Relaxed surfaces of TaNiSi (Pnma)

Miller indices refer to the conventional cell with roughly a = 6.2 Å, b = 3.7 Å, c = 7.0 Å. A slab's termination, or an adsorbate's site, needn't be the most stable one. Unless it was free, the lattice is the bulk crystal's, which may come from another functional.

A (211) slab (20 Ni, 20 Si and 20 Ta atoms), relaxed in r2SCAN:
60
Lattice="7.9123 0 0 -3.4009 8.9692 0 0 0 25.5028" pbc="T T F"
Ni 6.471 0.445 7.697
Si 1.148 5.158 7.743
Si 5.165 4.848 8.012
Si 4.416 1.293 8.209
Ni -0.85 6.217 8.21
Ta 4.74 7.447 8.241
Ta 2.366 2.886 8.344
Ni -0.904 8.882 8.38
Si 0.558 1.099 8.472
Ta -0.624 3.438 8.461
Ta 1.494 7.653 8.586
Ni 3.135 5.355 8.889
Ni 4.825 3.142 9.631
Si -0.613 7.453 10.103
Ta 6.301 0.854 10.184
Ta 0.681 5.156 10.409
Si 3.326 7.168 10.376
Ni 0.852 2.324 10.521
Ni -2.588 8.539 10.478
Ta 5.493 5.638 10.582
Ta 3.289 1.074 10.694
Si 2.871 3.72 10.685
Si -1.139 3.361 10.975
Ni 1.368 7.694 11.377
Ni 3.11 5.546 11.998
Si 1.157 0.884 12.3
Ta 4.63 3.205 12.522
Si 5.118 0.626 12.564
Ni 7.072 1.9 12.719
Ta -1.043 7.545 12.681
Ni -0.86 4.714 12.784
Ta 3.853 8.038 12.822
Si 1.094 5.988 12.939
Ta 1.582 3.408 12.981
Si 5.055 5.73 13.202
Ni 3.102 1.068 13.505
Ni 1.443 7.889 14.126
Si -0.561 3.253 14.528
Si 3.341 2.894 14.817
Ta 2.923 5.54 14.809
Ta 0.719 0.976 14.92
Ni 5.36 4.29 14.982
Ni -2.513 7.044 15.025
Ta 5.531 1.458 15.094
Si -0.515 8.415 15.127
Ta -0.089 5.76 15.318
Si 3.424 8.13 15.4
Ni 1.387 3.472 15.872
Ni 3.077 1.258 16.614
Ta 1.316 7.93 16.917
Ta -1.076 3.176 17.041
Si 5.654 5.515 17.031
Ni 3.715 6.701 17.123
Ta 3.845 3.727 17.159
Ni 7.062 0.397 17.293
Si 1.796 5.32 17.294
Ta -1.929 8.136 17.262
Si 1.047 1.766 17.491
Si 5.064 1.456 17.76
Ni -0.259 6.169 17.806

A (212) slab (24 Ni, 24 Si and 24 Ta atoms), relaxed in r2SCAN:
72
Lattice="9.3458 0 0 4.0869 8.6782 0 0 0 26.4826" pbc="T T F"
Si 12.276 7.765 7.369
Ta 9.81 1.055 7.837
Si 5.886 5.168 8.145
Ni 7.032 0.852 8.2
Si 2.308 2.967 8.233
Ni 5.174 7.36 8.19
Ta 3.312 5.377 8.266
Ni 2.918 0.747 8.55
Ta 4.893 2.819 8.759
Ni 10.523 6.99 8.792
Si 5.095 0.187 8.977
Si 8.203 2.41 9.242
Ta 7.707 6.767 9.264
Ta 9.807 4.486 9.467
Ni 6.987 4.135 9.903
Ta 12.572 8.427 10.035
Si 5.828 8.307 10.144
Ni 1.098 1.847 10.172
Ni 2.977 3.74 10.462
Si 11.671 5.956 10.54
Ni 6.439 1.457 10.597
Ta 4.928 5.855 10.594
Ta 3.681 1.176 11.112
Si 5.229 3.315 11.241
Ta 9.728 7.561 11.342
Si 8.213 5.376 11.379
Ta 8.491 2.789 11.932
Ni 6.974 7.22 11.911
Si 1.758 2.738 12.15
Ni 10.373 4.889 12.111
Si 7.575 0.377 12.409
Ni 12.379 6.903 12.449
Ta 0.861 0.297 12.531
Ni 6.453 4.571 12.675
Ta 3.672 4.29 13.119
Si 5.205 6.412 13.173
Si 8.228 8.468 13.31
Ta 5.674 1.911 13.364
Ni 2.893 1.631 13.808
Ta 8.485 5.904 13.951
Ni 10.4 7.977 14.033
Si 11.116 5.825 14.074
Si 7.588 3.463 14.333
Ni 8.318 1.312 14.372
Ta 10.201 3.413 14.551
Ni 6.459 7.66 14.572
Si 1.133 0.825 15.103
Ta 3.704 7.319 15.141
Si 4.116 2.886 15.242
Ta 5.665 5.026 15.371
Si 7.021 0.246 15.942
Ta 4.418 0.346 15.888
Ni 2.907 4.744 15.886
Ni 6.369 2.461 16.02
Ni 8.248 4.355 16.311
Si 7.604 6.573 16.339
Ta 10.207 6.453 16.447
Ni 2.359 2.067 16.58
Ta 8.884 1.715 17.016
Si 10.489 3.792 17.24
Ta 5.726 8.113 17.219
Si 4.251 6.015 17.506
Ta 4.453 3.382 17.723
Ni 12.256 7.89 17.69
Ni 6.428 5.454 17.933
Ta 6.034 0.824 18.217
Si 7.037 3.234 18.249
Si 3.46 1.034 18.338
Ni 11.66 5.349 18.283
Ni 8.259 7.52 18.293
Ta 8.882 5.147 18.646
Si 10.503 7.115 19.114

A (101) slab (12 Ni, 12 Si and 12 Ta atoms), relaxed in r2SCAN:
36
Lattice="3.668 0 0 0 9.3458 0 0 0 28.0122" pbc="T T F"
Si 2.751 3.938 7.56
Ni 0.917 8.641 7.669
Ni 0.917 2.811 8.172
Si 2.751 7.544 8.443
Ta 2.751 0.951 8.557
Ta 0.917 5.6 8.57
Si 0.917 1.738 10.236
Ta 2.751 3.651 10.156
Ta 0.917 8.478 10.229
Ni 2.751 6.457 10.581
Si 0.917 5.255 11.171
Ni 2.751 0.997 11.327
Ni 0.917 3.087 12.104
Si 2.751 8.187 12.159
Ni 0.917 6.979 12.728
Ta 2.751 4.965 13.1
Si 2.751 2.333 13.23
Ta 0.917 0.409 13.269
Ta 2.751 7.765 14.744
Si 0.917 5.841 14.782
Ta 0.917 3.208 14.913
Ni 2.751 1.194 15.284
Ni 2.751 5.087 15.908
Si 0.917 9.333 15.854
Ni 0.917 7.177 16.686
Si 2.751 2.919 16.842
Ni 0.917 1.717 17.431
Si 2.751 6.435 17.776
Ta 2.751 9.041 17.784
Ta 0.917 4.523 17.856
Ta 2.751 2.574 19.443
Ta 0.917 7.223 19.455
Si 0.917 0.63 19.569
Ni 2.751 5.363 19.841
Ni 2.751 8.878 20.343
Si 0.917 4.236 20.452

A (113) slab (24 Ni, 24 Si and 24 Ta atoms), relaxed in r2SCAN with the first 29 atoms held:
72
Lattice="7.1868 0 0 -1.5704 11.777 0 0 0 26.043" pbc="T T F"
Ta 6.02 4.475 10.942
Si 6.152 1.828 11.082
Ta 1.491 2.598 11.057
Ni 1.51 5.357 11.218
Si 2.122 7.55 11.205
Si 3.494 4.227 11.671
Ni 4.106 6.42 11.658
Ta 4.126 9.179 11.819
Si -0.535 9.949 11.794
Ta -0.404 7.302 11.934
Ni 2.295 0.056 12.01
Ni 1.449 9.187 12.743
Ta 4.148 1.941 12.819
Ta 6.805 0.063 12.935
Si 2.709 11.071 12.96
Ni -0.362 2.823 13.096
Si 0.25 5.016 13.083
Si 1.622 1.692 13.548
Ni 2.234 3.885 13.536
Ta 2.253 6.645 13.697
Si 4.779 7.414 13.672
Ta 4.911 4.767 13.812
Ni -1.147 9.298 13.888
Ni -0.423 6.652 14.621
Ta 0.706 11.183 14.697
Si 0.837 8.536 14.838
Ta 3.363 9.306 14.812
Ni 4.953 0.288 14.973
Si 5.565 2.481 14.961
Si 0.236 0.911 7.389
Ni 5.514 10.519 7.753
Si 4.59 3.219 7.868
Si 0.144 9.164 7.851
Ni 0.62 11.45 8.024
Ta 4.936 0.613 8.329
Ta 2.202 2.364 8.261
Ni 5.963 4.955 8.441
Ni 6.639 2.535 8.92
Si 0.87 4.413 9.097
Ta 0.746 7.03 9.109
Si 3.909 10.014 9.22
Ta 3.327 5.096 9.257
Ni 3.414 7.818 9.468
Si 5.376 6.763 9.644
Ni 5.92 8.958 9.769
Si 2.946 0.678 9.985
Ta 1.446 9.797 10.027
Ta -1.206 11.72 9.95
Ni 4.225 2.597 10.119
Ni 3.366 11.693 10.866
Ni 0.37 1.39 15.393
Si 5.356 10.951 15.355
Ta 0.374 4.127 15.64
Si 2.894 4.877 15.573
Ta 3.036 2.218 15.71
Ni 4.17 6.786 15.74
Ni 4.874 4.138 16.473
Ta -1.115 8.758 16.558
Ta 1.544 6.814 16.703
Si 6.186 6.169 16.785
Ni 1.477 9.521 16.851
Si 2.172 11.69 17.043
Ni 4.125 10.617 17.161
Ta 5.739 1.664 17.386
Ta -0.394 11.485 17.36
Si 3.492 8.443 17.47
Si 1.013 2.255 17.575
Ni 2.344 4.193 17.729
Ta 4.006 6.006 18.117
Ni 3.146 1.788 18.171
Ta -0.257 4.33 18.291
Si 4.49 3.526 18.778

A (010) slab (12 Ni, 12 Si and 12 Ta atoms), relaxed in r2SCAN:
36
Lattice="6.1802 0 0 0 7.0107 0 0 0 24.0701" pbc="T T F"
Si 4.452 0.573 7.295
Si 1.362 2.932 7.295
Ni 2.145 0.526 7.523
Ni 5.235 2.979 7.523
Ta 3.039 4.935 7.584
Ta 6.129 5.581 7.584
Ta 0.069 1.265 9.142
Ta 3.159 2.24 9.142
Si 4.825 4.259 9.321
Si 1.735 6.257 9.321
Ni 0.965 3.985 9.363
Ni 4.055 6.531 9.363
Ni 2.183 0.47 11.144
Si 4.475 0.873 11.109
Si 1.385 2.632 11.109
Ni 5.273 3.035 11.144
Ta 2.973 4.726 11.109
Ta 6.063 5.79 11.109
Ni 0.907 3.975 12.926
Ni 3.997 6.541 12.926
Ta 0.117 1.221 12.961
Ta 3.207 2.285 12.961
Si 4.795 4.378 12.961
Si 1.705 6.138 12.961
Ni 2.125 0.48 14.707
Si 4.446 0.753 14.749
Si 1.356 2.752 14.749
Ni 5.215 3.026 14.707
Ta 3.021 4.77 14.928
Ta 6.112 5.746 14.928
Ta 0.051 1.43 16.486
Ta 3.141 2.076 16.486
Ni 0.945 4.031 16.547
Ni 4.035 6.485 16.547
Si 4.818 4.079 16.775
Si 1.728 6.437 16.775

A (201) slab (16 Ni, 16 Si and 16 Ta atoms), relaxed in r2SCAN:
48
Lattice="3.668 0 0 0 15.3229 0 0 0 25.5473" pbc="T T F"
Si 0.917 2.062 7.541
Ni 2.751 3.36 7.774
Ta 0.917 5.193 7.902
Ni 0.917 15.076 7.928
Si 0.917 7.823 8.223
Ta 0.917 11.963 8.216
Si 2.751 13.787 8.479
Ta 2.751 9.731 8.944
Ta 2.751 1.075 9.265
Ni 2.751 6.912 9.266
Ni 0.917 3.163 9.647
Si 2.751 4.579 9.586
Ni 2.751 12.166 10.298
Si 0.917 10.808 10.469
Ta 0.917 14.205 10.484
Ni 0.917 8.459 10.58
Ta 0.917 5.665 10.998
Si 0.917 1.421 11.181
Si 2.751 7.476 11.518
Ta 2.751 3.264 11.815
Ni 2.751 0.442 12.092
Ta 2.751 9.984 12.174
Si 2.751 13.414 12.237
Ni 0.917 12.046 12.409
Ni 2.751 5.769 13.138
Si 0.917 4.402 13.311
Ta 0.917 7.832 13.374
Ni 0.917 2.051 13.455
Ta 0.917 14.551 13.732
Si 0.917 10.34 14.029
Si 2.751 1.072 14.367
Ta 2.751 12.15 14.55
Ni 2.751 9.357 14.967
Ta 2.751 3.61 15.063
Si 2.751 7.007 15.079
Ni 0.917 5.65 15.249
Ni 2.751 14.652 15.9
Si 0.917 13.237 15.962
Ta 0.917 1.417 16.282
Ni 0.917 10.904 16.281
Ta 0.917 8.085 16.604
Si 0.917 4.029 17.069
Ta 2.751 5.853 17.331
Si 2.751 9.992 17.324
Ni 2.751 2.74 17.619
Ta 2.751 12.623 17.645
Ni 0.917 14.456 17.774
Si 2.751 0.43 18.006

A (103) slab (20 Ni, 20 Si and 20 Ta atoms), relaxed in r2SCAN:
60
Lattice="3.668 0 0 0 19.8219 0 0 0 25.5649" pbc="T T F"
Si 2.751 0.758 7.666
Ni 2.751 14.797 7.879
Si 2.751 17.012 8.023
Ni 0.917 6.203 8.421
Ta 2.751 8.451 8.434
Si 0.917 13.721 8.401
Ta 0.917 18.896 8.438
Ta 2.751 11.921 8.579
Ta 0.917 2.261 8.682
Ni 2.751 4.241 8.686
Si 0.917 10.184 9.063
Ni 0.917 16.101 9.106
Si 2.751 6.281 9.707
Ni 2.751 0.575 9.974
Ni 0.917 12.294 10.385
Ta 2.751 14.412 10.397
Si 2.751 2.799 10.476
Ta 0.917 7.972 10.572
Ni 2.751 10.064 10.619
Ta 2.751 17.666 10.582
Ta 0.917 4.663 10.664
Si 0.917 19.512 10.978
Ni 0.917 1.951 11.484
Si 0.917 15.976 11.46
Si 2.751 12.123 11.706
Ni 2.751 6.317 12.061
Si 2.751 8.586 12.426
Ta 0.917 10.456 12.616
Ni 0.917 17.943 12.712
Ta 2.751 0.317 12.796
Ta 0.917 13.724 12.769
Ta 2.751 3.585 12.949
Ni 2.751 15.92 12.852
Si 0.917 5.455 13.139
Ni 0.917 7.724 13.504
Si 0.917 1.918 13.859
Ni 2.751 12.09 14.081
Si 2.751 17.887 14.105
Si 2.751 14.351 14.587
Ni 0.917 3.977 14.946
Ta 2.751 9.378 14.901
Ta 2.751 6.069 14.993
Ta 0.917 16.197 14.983
Si 0.917 11.242 15.089
Ni 2.751 1.747 15.18
Ta 0.917 19.451 15.168
Ni 0.917 13.466 15.591
Si 0.917 7.76 15.857
Si 2.751 3.857 16.502
Ni 2.751 17.762 16.459
Ni 0.917 9.801 16.879
Ta 2.751 11.78 16.882
Ta 0.917 2.12 16.986
Ta 0.917 5.59 17.131
Ni 2.751 7.838 17.144
Ta 2.751 14.967 17.126
Si 2.751 0.321 17.164
Si 0.917 16.851 17.542
Ni 0.917 19.066 17.685
Si 0.917 13.283 17.898

A (102) slab (16 Ni, 16 Si and 16 Ta atoms), relaxed in r2SCAN:
48
Lattice="3.668 0 0 0 14.2102 0 0 0 27.0017" pbc="T T F"
Ni 0.917 13.028 7.595
Ta 2.751 0.527 7.896
Ni 2.751 6.605 8.362
Ta 2.751 3.687 8.641
Si 2.751 12.242 8.68
Si 0.917 5.481 8.758
Si 2.751 8.764 8.822
Si 0.917 1.947 9.054
Ta 0.917 10.539 9.426
Ni 0.917 7.722 9.76
Ta 0.917 13.719 10.052
Ni 2.751 1.602 10.452
Ni 0.917 3.803 10.539
Ta 2.751 5.887 10.816
Ni 2.751 11.905 11.07
Ta 2.751 9.089 11.448
Si 2.751 3.464 11.832
Si 0.917 10.902 12.001
Si 2.751 14.047 11.961
Si 0.917 7.29 12.084
Ta 0.917 1.669 12.477
Ni 0.917 13.057 12.864
Ta 0.917 4.884 13.114
Ni 2.751 7.03 13.446
Ni 0.917 9.097 13.556
Ta 2.751 11.243 13.887
Ni 2.751 3.07 14.138
Ta 2.751 0.248 14.524
Si 2.751 8.837 14.917
Si 0.917 2.08 15.041
Si 2.751 5.225 15.001
Si 0.917 12.663 15.169
Ta 0.917 7.039 15.554
Ni 0.917 4.222 15.932
Ta 0.917 10.24 16.186
Ni 0.917 0.315 16.549
Ni 2.751 12.324 16.463
Ta 2.751 2.408 16.95
Ni 2.751 8.405 17.242
Ta 2.751 5.588 17.576
Si 2.751 14.181 17.948
Si 0.917 7.363 18.18
Si 2.751 10.646 18.244
Si 0.917 3.885 18.321
Ta 0.917 12.441 18.361
Ni 0.917 9.523 18.64
Ta 0.917 1.39 19.106
Ni 2.751 3.099 19.407
